Relaxed structures from a DFT study of the reaction Si-H* + SiMe3(NMe2) → Si-SiMe3* + HNMe2 (ligand exchange on a hydrogen-ended surface) on Si(111), with one H on each top Si atom

They can include metastable forms and reference structures, such as a clean host or a free molecule. Learned potentials proposed many of the starting structures, and made any amorphous part.

A slab (C5H33NSi55), relaxed in r2SCAN+rVV10 with the first 27 atoms held:
94
Lattice="11.531 0 0 -5.7655 9.9861 0 0 0 27.5" pbc="T T F"
H 1.922 1.11 6
H 5.765 1.11 6
H 9.609 1.11 6
H 0 4.438 6
H 3.844 4.438 6
H 7.687 4.438 6
H -1.922 7.767 6
H 1.922 7.767 6
H 5.766 7.767 6
Si 1.922 1.11 7.496
Si 5.765 1.11 7.496
Si 9.609 1.11 7.496
Si 0 4.438 7.496
Si 3.844 4.438 7.496
Si 7.687 4.438 7.496
Si -1.922 7.767 7.496
Si 1.922 7.767 7.496
Si 5.766 7.767 7.496
Si 0 0 8.28
Si 3.844 0 8.28
Si 7.687 0 8.28
Si -1.922 3.329 8.28
Si 1.922 3.329 8.28
Si 5.766 3.329 8.28
Si -3.844 6.657 8.28
Si 0 6.657 8.28
Si 3.844 6.657 8.28
Si 0.002 0 10.63
Si 7.689 0.003 10.629
Si -1.923 3.329 10.632
Si 1.921 3.328 10.629
Si 5.767 3.329 10.631
Si -3.843 6.656 10.631
Si -0.001 6.657 10.628
Si 3.844 6.659 10.627
Si -1.922 9.984 10.628
Si 0 2.219 11.419
Si 3.844 2.217 11.411
Si 7.688 2.22 11.426
Si -1.92 5.547 11.421
Si 1.923 5.549 11.408
Si 5.764 5.549 11.415
Si -3.843 8.875 11.419
Si 0.003 8.877 11.409
Si 3.845 8.877 11.415
Si 0.001 2.219 13.772
Si 3.843 2.214 13.76
Si 7.686 2.227 13.782
Si -1.923 5.544 13.774
Si 1.924 5.549 13.755
Si 5.765 5.547 13.766
Si -3.841 8.873 13.772
Si 0.006 8.877 13.757
Si 3.846 8.878 13.766
Si 1.924 1.107 14.531
Si 5.763 1.106 14.527
Si 9.61 1.109 14.534
Si 0.008 4.442 14.526
Si 3.841 4.433 14.518
Si 7.683 4.447 14.546
Si -1.911 7.767 14.523
Si 1.925 7.766 14.525
Si 5.765 7.765 14.531
H 1.929 1.11 16.027
H 5.745 1.092 16.023
H 9.619 1.096 16.03
H 0.039 4.45 16.02
H 3.821 4.419 16.012
H 7.651 4.488 16.043
H -1.888 7.778 16.018
H 1.919 7.764 16.021
H 5.762 7.77 16.027
H -1.948 3.647 17.291
H 7.532 2.401 17.365
H 5.249 5.525 17.528
H -3.534 7.174 17.592
C -2.206 4.137 18.24
H -1.777 5.139 18.217
C 7.288 2.878 18.325
H 6.201 2.941 18.394
N 7.889 4.192 18.396
C 5.306 5.537 18.618
C -3.606 7.099 18.679
H -1.711 3.566 19.041
H 4.721 4.696 18.996
H 4.814 6.45 18.964
H -4.19 7.954 19.031
H 7.645 2.206 19.121
H -2.6 7.202 19.092
Si 7.085 5.51 19.187
C 7.132 5.354 21.054
H 6.666 4.422 21.384
H 8.16 5.359 21.425
H 6.6 6.176 21.541

A slab (C5H33NSi55), relaxed in r2SCAN+rVV10 with the first 27 atoms held:
94
Lattice="11.531 0 0 -5.7655 9.9861 0 0 0 27.5" pbc="T T F"
H 1.922 1.11 6
H 5.765 1.11 6
H 9.609 1.11 6
H 0 4.438 6
H 3.844 4.438 6
H 7.687 4.438 6
H -1.922 7.767 6
H 1.922 7.767 6
H 5.766 7.767 6
Si 1.922 1.11 7.496
Si 5.765 1.11 7.496
Si 9.609 1.11 7.496
Si 0 4.438 7.496
Si 3.844 4.438 7.496
Si 7.687 4.438 7.496
Si -1.922 7.767 7.496
Si 1.922 7.767 7.496
Si 5.766 7.767 7.496
Si 0 0 8.28
Si 3.844 0 8.28
Si 7.687 0 8.28
Si -1.922 3.329 8.28
Si 1.922 3.329 8.28
Si 5.766 3.329 8.28
Si -3.844 6.657 8.28
Si 0 6.657 8.28
Si 3.844 6.657 8.28
Si 3.842 -0.001 10.628
Si 7.691 -0.001 10.629
Si -1.921 3.33 10.63
Si 1.921 3.328 10.629
Si 5.767 3.328 10.627
Si -3.845 6.658 10.631
Si -0.002 6.658 10.628
Si 3.844 6.658 10.63
Si 5.765 9.985 10.631
Si 0 2.218 11.418
Si 3.845 2.219 11.409
Si 7.689 2.218 11.415
Si -1.922 5.549 11.419
Si 1.921 5.548 11.411
Si 5.766 5.545 11.416
Si -3.844 8.877 11.421
Si 0.002 8.878 11.409
Si 3.845 8.876 11.425
Si 0.001 2.219 13.771
Si 3.845 2.219 13.758
Si 7.689 2.219 13.766
Si 1.919 5.549 13.76
Si 5.765 5.548 13.767
Si -1.922 5.55 13.773
Si -3.847 8.875 13.773
Si 0.003 8.88 13.757
Si 3.849 8.871 13.781
Si 1.928 1.111 14.527
Si 5.766 1.11 14.524
Si 9.61 1.109 14.533
Si 0.001 4.438 14.53
Si 3.839 4.437 14.52
Si 7.687 4.437 14.53
Si -1.916 7.774 14.524
Si 1.918 7.766 14.526
Si 5.77 7.759 14.546
H 1.947 1.129 16.022
H 5.76 1.108 16.021
H 9.603 1.123 16.029
H 0.01 4.441 16.026
H 3.817 4.429 16.015
H 7.689 4.428 16.026
H 5.791 7.712 16.043
H -1.895 7.79 16.02
H 1.897 7.757 16.022
H 3.902 8.645 17.405
H -5.548 9.809 17.357
H 5.494 5.059 17.548
H -3.264 6.622 17.568
H -4.154 9.194 18.25
C 4.198 8.151 18.341
C -5.238 9.311 18.286
H 3.721 7.17 18.359
N 5.638 8.028 18.404
C 5.53 5.119 18.638
C -3.347 6.621 18.657
H 6.075 4.243 19
H 4.507 5.04 19.013
H -2.882 5.702 19.022
H -2.757 7.456 19.041
H 0.282 0.008 19.115
Si 6.395 6.679 19.19
H 3.784 8.75 19.168
C 6.31 6.799 21.059
H 5.274 6.831 21.406
H 6.808 7.701 21.423
H 6.79 5.941 21.538

A slab (C5H33NSi55), relaxed in r2SCAN+rVV10 with the first 27 atoms held:
94
Lattice="11.531 0 0 -5.7655 9.9861 0 0 0 27.5" pbc="T T F"
H 1.922 1.11 6
H 5.766 1.11 6
H 9.609 1.11 6
H 0 4.438 6
H 3.844 4.438 6
H 7.687 4.438 6
H -1.922 7.767 6
H 1.922 7.767 6
H 5.766 7.767 6
Si 1.922 1.11 7.496
Si 5.766 1.11 7.496
Si 9.609 1.11 7.496
Si 0 4.438 7.496
Si 3.844 4.438 7.496
Si 7.687 4.438 7.496
Si -1.922 7.767 7.496
Si 1.922 7.767 7.496
Si 5.766 7.767 7.496
Si 0 0 8.28
Si 3.844 0 8.28
Si 7.687 0 8.28
Si -1.922 3.329 8.28
Si 1.922 3.329 8.28
Si 5.766 3.329 8.28
Si -3.844 6.658 8.28
Si 0 6.658 8.28
Si 3.844 6.658 8.28
Si 0 0.001 10.628
Si 3.844 0.001 10.629
Si 7.689 0.001 10.628
Si -1.921 3.33 10.631
Si 1.921 3.33 10.631
Si 5.766 3.327 10.63
Si 0 6.657 10.63
Si 3.841 6.655 10.629
Si 7.685 6.657 10.627
Si 0.001 2.219 11.419
Si 3.844 2.219 11.418
Si 7.69 2.219 11.419
Si -1.924 5.55 11.415
Si 1.921 5.547 11.424
Si 5.764 5.547 11.414
Si -3.844 8.876 11.409
Si 0.002 8.878 11.411
Si 3.845 8.874 11.41
Si 0.001 2.223 13.771
Si 3.844 2.218 13.771
Si 7.691 2.218 13.773
Si -1.922 5.55 13.766
Si 1.914 5.545 13.78
Si 5.763 5.546 13.766
Si -3.844 8.875 13.758
Si 0.004 8.88 13.76
Si 3.846 8.872 13.759
Si 1.922 1.104 14.526
Si 5.768 1.109 14.531
Si 9.615 1.101 14.524
Si -0.01 4.438 14.544
Si 3.842 4.438 14.533
Si 7.687 4.44 14.528
Si -1.918 7.773 14.519
Si 1.923 7.769 14.527
Si 5.768 7.765 14.525
H 1.928 1.081 16.021
H 5.768 1.103 16.027
H 9.621 1.077 16.019
H -0.063 4.441 16.041
H 3.854 4.437 16.03
H 7.676 4.443 16.024
H -1.913 7.798 16.014
H 1.926 7.789 16.023
H 5.769 7.768 16.022
H 1.552 3.176 17.391
H 1.629 5.571 17.45
H 9.183 2.839 17.546
H -2.317 6.005 17.499
H 0.286 2.301 18.256
C 0.946 3.167 18.308
N 0.186 4.393 18.413
C 1.041 5.56 18.378
H 0.45 6.476 18.403
C 9.198 2.928 18.635
C -2.267 5.975 18.589
H -1.798 6.901 18.93
H 9.6 1.998 19.043
H 8.161 3.009 18.973
H -3.292 5.975 18.969
H 1.64 3.023 19.151
Si -1.376 4.44 19.169
H 1.756 5.588 19.215
C -1.266 4.47 21.041
H -0.762 3.579 21.423
H -0.707 5.341 21.392
H -2.258 4.51 21.498

A slab (C3H26Si55), relaxed in r2SCAN+rVV10 with the first 27 atoms held:
84
Lattice="11.531 0 0 -5.7655 9.9861 0 0 0 27.5" pbc="T T F"
H 1.922 1.11 6
H 5.765 1.11 6
H 9.609 1.11 6
H 0 4.438 6
H 3.844 4.438 6
H 7.687 4.438 6
H -1.922 7.767 6
H 1.922 7.767 6
H 5.766 7.767 6
Si 1.922 1.11 7.496
Si 5.765 1.11 7.496
Si 9.609 1.11 7.496
Si 0 4.438 7.496
Si 3.844 4.438 7.496
Si 7.687 4.438 7.496
Si -1.922 7.767 7.496
Si 1.922 7.767 7.496
Si 5.766 7.767 7.496
Si 0 0 8.28
Si 3.844 0 8.28
Si 7.687 0 8.28
Si -1.922 3.329 8.28
Si 1.922 3.329 8.28
Si 5.766 3.329 8.28
Si -3.844 6.657 8.28
Si 0 6.657 8.28
Si 3.844 6.657 8.28
Si 0.002 0.001 10.627
Si 3.842 0 10.627
Si 7.693 0.009 10.627
Si -1.924 3.333 10.634
Si 1.922 3.326 10.627
Si 5.771 3.328 10.634
Si 3.85 6.647 10.627
Si -0.011 6.657 10.627
Si 7.685 6.653 10.634
Si 0 2.22 11.414
Si 3.846 2.218 11.414
Si 7.692 2.224 11.44
Si -1.928 5.547 11.44
Si 5.77 5.541 11.44
Si 1.915 5.55 11.394
Si -3.844 8.874 11.414
Si 0.007 8.881 11.394
Si 3.846 8.868 11.394
Si 1.908 5.551 13.734
Si 0.012 8.886 13.734
Si 3.848 8.861 13.735
Si 0.002 2.218 13.765
Si 3.844 2.217 13.765
Si 7.698 2.241 13.803
Si -1.945 5.543 13.803
Si 5.782 5.527 13.803
Si -3.844 8.876 13.765
Si 1.923 1.108 14.526
Si 5.772 1.108 14.523
Si 9.62 1.082 14.507
Si -0.001 4.441 14.524
Si 3.818 4.441 14.506
Si -1.903 7.787 14.506
Si 1.923 7.765 14.504
Si 5.764 7.761 14.524
Si 7.689 4.437 14.664
H 9.671 0.999 15.995
H 1.923 1.108 16.023
H 5.756 1.07 16.021
H 0.04 4.445 16.021
H 3.72 4.439 15.994
H 1.923 7.765 16.001
H 5.741 7.794 16.021
H -1.855 7.872 15.994
Si 7.689 4.436 17.052
H -1.739 3.098 17.338
H 5.481 3.282 17.336
H -3.739 6.925 17.336
H 8.36 2.078 17.51
H 5.31 5.032 17.505
H -2.138 6.2 17.508
C 8.772 3.065 17.726
C 5.959 4.183 17.723
C -3.197 6.061 17.724
H 8.823 3.177 18.814
H 6.029 4.084 18.811
H -3.319 6.05 18.812

A slab (C3H26Si55), relaxed in r2SCAN+rVV10 with the first 27 atoms held:
84
Lattice="11.531 0 0 -5.7655 9.9861 0 0 0 27.5" pbc="T T F"
H 1.922 1.11 6
H 5.765 1.11 6
H 9.609 1.11 6
H 0 4.438 6
H 3.844 4.438 6
H 7.687 4.438 6
H -1.922 7.767 6
H 1.922 7.767 6
H 5.766 7.767 6
Si 1.922 1.11 7.496
Si 5.765 1.11 7.496
Si 9.609 1.11 7.496
Si 0 4.438 7.496
Si 3.844 4.438 7.496
Si 7.687 4.438 7.496
Si -1.922 7.767 7.496
Si 1.922 7.767 7.496
Si 5.766 7.767 7.496
Si 0 0 8.28
Si 3.844 0 8.28
Si 7.687 0 8.28
Si -1.922 3.329 8.28
Si 1.922 3.329 8.28
Si 5.766 3.329 8.28
Si -3.844 6.657 8.28
Si 0 6.657 8.28
Si 3.844 6.657 8.28
Si 0.001 0 10.626
Si 3.843 0 10.626
Si 7.682 0.009 10.628
Si 1.922 3.327 10.626
Si 5.768 3.333 10.634
Si 9.604 3.328 10.634
Si -0.005 6.647 10.627
Si -3.84 6.652 10.634
Si 3.855 6.657 10.628
Si -0.001 2.218 11.412
Si 3.845 2.22 11.411
Si 7.684 2.224 11.44
Si -1.924 5.541 11.44
Si 5.773 5.547 11.44
Si 1.93 5.55 11.395
Si -3.842 8.874 11.412
Si 0 8.868 11.394
Si 3.838 8.881 11.396
Si 1.937 5.551 13.735
Si -0.002 8.86 13.735
Si 3.834 8.886 13.737
Si 0.001 2.217 13.762
Si 3.844 2.219 13.761
Si 7.679 2.241 13.804
Si -1.936 5.527 13.803
Si 5.791 5.543 13.803
Si -3.841 8.876 13.762
Si 1.924 1.108 14.523
Si 5.756 1.083 14.505
Si 9.606 1.109 14.523
Si 0.029 4.44 14.506
Si 3.848 4.44 14.522
Si -1.919 7.761 14.522
Si 1.923 7.766 14.507
Si 5.751 7.786 14.506
Si 7.688 4.437 14.666
H 5.704 1.001 15.993
H 1.925 1.108 16.02
H 9.629 1.079 16.021
H 0.127 4.436 15.993
H 3.811 4.435 16.019
H -1.904 7.794 16.02
H 1.922 7.765 16.004
H 5.709 7.871 15.994
Si 7.688 4.434 17.056
H 5.581 3.108 17.345
H -1.645 3.271 17.349
H -3.938 6.92 17.355
H 7.005 2.075 17.505
H -1.459 5.022 17.495
H 5.986 6.202 17.505
C 6.601 3.064 17.728
C -2.114 4.181 17.727
C 7.043 6.056 17.732
H 6.557 3.171 18.817
H -2.18 4.098 18.816
H 7.153 6.037 18.821

A slab (C3H26Si55), relaxed in r2SCAN+rVV10 with the first 27 atoms held:
84
Lattice="11.531 0 0 -5.7655 9.9861 0 0 0 27.5" pbc="T T F"
H 1.922 1.11 6
H 5.765 1.11 6
H 9.609 1.11 6
H 0 4.438 6
H 3.844 4.438 6
H 7.687 4.438 6
H -1.922 7.767 6
H 1.922 7.767 6
H 5.766 7.767 6
Si 1.922 1.11 7.496
Si 5.765 1.11 7.496
Si 9.609 1.11 7.496
Si 0 4.438 7.496
Si 3.844 4.438 7.496
Si 7.687 4.438 7.496
Si -1.922 7.767 7.496
Si 1.922 7.767 7.496
Si 5.766 7.767 7.496
Si 0 0 8.28
Si 3.844 0 8.28
Si 7.687 0 8.28
Si -1.922 3.329 8.28
Si 1.922 3.329 8.28
Si 5.766 3.329 8.28
Si -3.844 6.657 8.28
Si 0 6.657 8.28
Si 3.844 6.657 8.28
Si 0.002 0.001 10.627
Si 3.843 0.002 10.627
Si 7.681 0.01 10.627
Si 1.922 3.328 10.627
Si 5.768 3.334 10.635
Si 9.604 3.329 10.635
Si -0.005 6.648 10.627
Si -3.84 6.654 10.635
Si 3.855 6.658 10.627
Si -0.001 2.219 11.414
Si 3.845 2.222 11.414
Si 7.684 2.225 11.44
Si -1.924 5.542 11.441
Si 5.773 5.549 11.44
Si 1.931 5.551 11.395
Si -3.841 8.876 11.414
Si -0.001 8.869 11.394
Si 3.838 8.883 11.395
Si 1.938 5.553 13.736
Si -0.003 8.862 13.734
Si 3.833 8.889 13.735
Si 0.001 2.219 13.766
Si 3.843 2.221 13.765
Si 7.678 2.242 13.804
Si -1.936 5.529 13.805
Si 5.791 5.546 13.804
Si -3.842 8.878 13.765
Si 1.924 1.11 14.528
Si 5.757 1.083 14.507
Si 9.605 1.111 14.526
Si 0.03 4.443 14.508
Si 3.849 4.443 14.525
Si -1.918 7.763 14.525
Si 1.923 7.768 14.505
Si 5.749 7.79 14.507
Si 7.688 4.438 14.665
H 5.705 0.999 15.995
H 1.925 1.11 16.025
H 9.624 1.076 16.023
H 0.13 4.439 15.996
H 3.81 4.443 16.023
H -1.895 7.799 16.023
H 1.923 7.769 16.002
H 5.702 7.878 15.995
Si 7.689 4.439 17.054
H 5.646 3.027 17.383
H -1.596 3.38 17.377
H 7.491 6.914 17.375
H 7.114 2.048 17.474
H -1.483 5.141 17.465
H 5.906 6.138 17.466
C 6.68 3.016 17.731
C -2.102 4.281 17.726
C 6.96 6.028 17.726
H 6.669 3.099 18.823
H -2.163 4.231 18.818
H 7.036 6 18.818

A slab (C3H26Si55), relaxed in r2SCAN+rVV10 with the first 27 atoms held:
84
Lattice="11.531 0 0 -5.7655 9.9861 0 0 0 27.5" pbc="T T F"
H 1.922 1.11 6
H 5.766 1.11 6
H 9.609 1.11 6
H 0 4.438 6
H 3.844 4.438 6
H 7.687 4.438 6
H -1.922 7.767 6
H 1.922 7.767 6
H 5.766 7.767 6
Si 1.922 1.11 7.496
Si 5.766 1.11 7.496
Si 9.609 1.11 7.496
Si 0 4.438 7.496
Si 3.844 4.438 7.496
Si 7.687 4.438 7.496
Si -1.922 7.767 7.496
Si 1.922 7.767 7.496
Si 5.766 7.767 7.496
Si 0 0 8.28
Si 3.844 0 8.28
Si 7.687 0 8.28
Si -1.922 3.329 8.28
Si 1.922 3.329 8.28
Si 5.766 3.329 8.28
Si -3.844 6.658 8.28
Si 0 6.658 8.28
Si 3.844 6.658 8.28
Si 0.002 0.001 10.627
Si 3.842 0.002 10.627
Si 7.682 0.01 10.627
Si 1.922 3.327 10.627
Si 5.768 3.333 10.634
Si 9.604 3.329 10.634
Si -0.006 6.648 10.627
Si -3.841 6.654 10.634
Si 3.855 6.657 10.627
Si -0.001 2.219 11.414
Si 3.845 2.221 11.414
Si 7.685 2.225 11.44
Si -1.925 5.542 11.44
Si 5.773 5.548 11.44
Si 1.93 5.551 11.393
Si -3.841 8.875 11.414
Si 0 8.869 11.393
Si 3.838 8.881 11.393
Si 1.936 5.552 13.734
Si -0.002 8.862 13.733
Si 3.834 8.886 13.734
Si 0.001 2.218 13.766
Si 3.844 2.22 13.766
Si 7.679 2.241 13.803
Si -1.937 5.528 13.804
Si 5.791 5.544 13.803
Si -3.841 8.877 13.766
Si 1.923 1.109 14.527
Si 5.758 1.083 14.507
Si 9.605 1.108 14.523
Si 0.028 4.442 14.507
Si 3.847 4.443 14.523
Si -1.917 7.762 14.523
Si 1.923 7.767 14.504
Si 5.75 7.787 14.506
Si 7.689 4.437 14.664
H 5.71 0.999 15.995
H 1.923 1.109 16.024
H 9.622 1.068 16.02
H 0.124 4.441 15.995
H 3.803 4.449 16.02
H -1.89 7.797 16.02
H 1.923 7.767 16.001
H 5.702 7.872 15.994
Si 7.687 4.437 17.052
H -1.663 3.227 17.328
H 5.548 3.152 17.315
H -3.882 6.93 17.326
H 6.951 2.101 17.526
H -1.454 4.969 17.524
H 6.032 6.246 17.512
C 6.559 3.099 17.721
C -2.124 4.132 17.726
C 7.09 6.081 17.721
H 6.491 3.227 18.806
H -2.201 4.019 18.812
H 7.22 6.071 18.808

A slab (C3H26Si55), relaxed in r2SCAN+rVV10 with the first 27 atoms held:
84
Lattice="11.531 0 0 -5.7655 9.9861 0 0 0 27.5" pbc="T T F"
H 1.922 1.11 6
H 5.765 1.11 6
H 9.609 1.11 6
H 0 4.438 6
H 3.844 4.438 6
H 7.687 4.438 6
H -1.922 7.767 6
H 1.922 7.767 6
H 5.766 7.767 6
Si 1.922 1.11 7.496
Si 5.765 1.11 7.496
Si 9.609 1.11 7.496
Si 0 4.438 7.496
Si 3.844 4.438 7.496
Si 7.687 4.438 7.496
Si -1.922 7.767 7.496
Si 1.922 7.767 7.496
Si 5.766 7.767 7.496
Si 0 0 8.28
Si 3.844 0 8.28
Si 7.687 0 8.28
Si -1.922 3.329 8.28
Si 1.922 3.329 8.28
Si 5.766 3.329 8.28
Si -3.844 6.657 8.28
Si 0 6.657 8.28
Si 3.844 6.657 8.28
Si 0.002 0.001 10.627
Si 3.842 0.001 10.627
Si 7.682 0.009 10.627
Si 1.922 3.327 10.627
Si 5.768 3.333 10.634
Si 9.604 3.328 10.634
Si -0.005 6.648 10.627
Si -3.84 6.653 10.634
Si 3.855 6.657 10.627
Si -0.001 2.218 11.414
Si 3.845 2.221 11.414
Si 7.684 2.225 11.44
Si -1.924 5.541 11.44
Si 5.773 5.548 11.44
Si 1.93 5.551 11.394
Si -3.841 8.875 11.414
Si -0.001 8.868 11.394
Si 3.838 8.881 11.394
Si 1.938 5.552 13.734
Si -0.003 8.861 13.735
Si 3.833 8.887 13.734
Si 0.001 2.217 13.765
Si 3.844 2.219 13.765
Si 7.679 2.241 13.804
Si -1.936 5.528 13.804
Si 5.791 5.544 13.803
Si -3.842 8.877 13.765
Si 1.924 1.109 14.526
Si 5.757 1.083 14.507
Si 9.606 1.109 14.524
Si 0.029 4.442 14.506
Si 3.848 4.442 14.524
Si -1.918 7.761 14.524
Si 1.923 7.766 14.505
Si 5.749 7.788 14.506
Si 7.689 4.437 14.665
H 5.707 1 15.995
H 1.924 1.108 16.023
H 9.623 1.072 16.021
H 0.128 4.44 15.994
H 3.807 4.445 16.021
H -1.895 7.794 16.021
H 1.924 7.766 16.001
H 5.7 7.873 15.994
Si 7.691 4.439 17.053
H 5.599 3.088 17.345
H -1.622 3.305 17.339
H -3.965 6.928 17.334
H 7.037 2.076 17.51
H -1.467 5.057 17.503
H 5.972 6.189 17.508
C 6.62 3.06 17.729
C -2.108 4.203 17.724
C 7.034 6.06 17.723
H 6.573 3.17 18.817
H -2.177 4.108 18.812
H 7.156 6.051 18.811
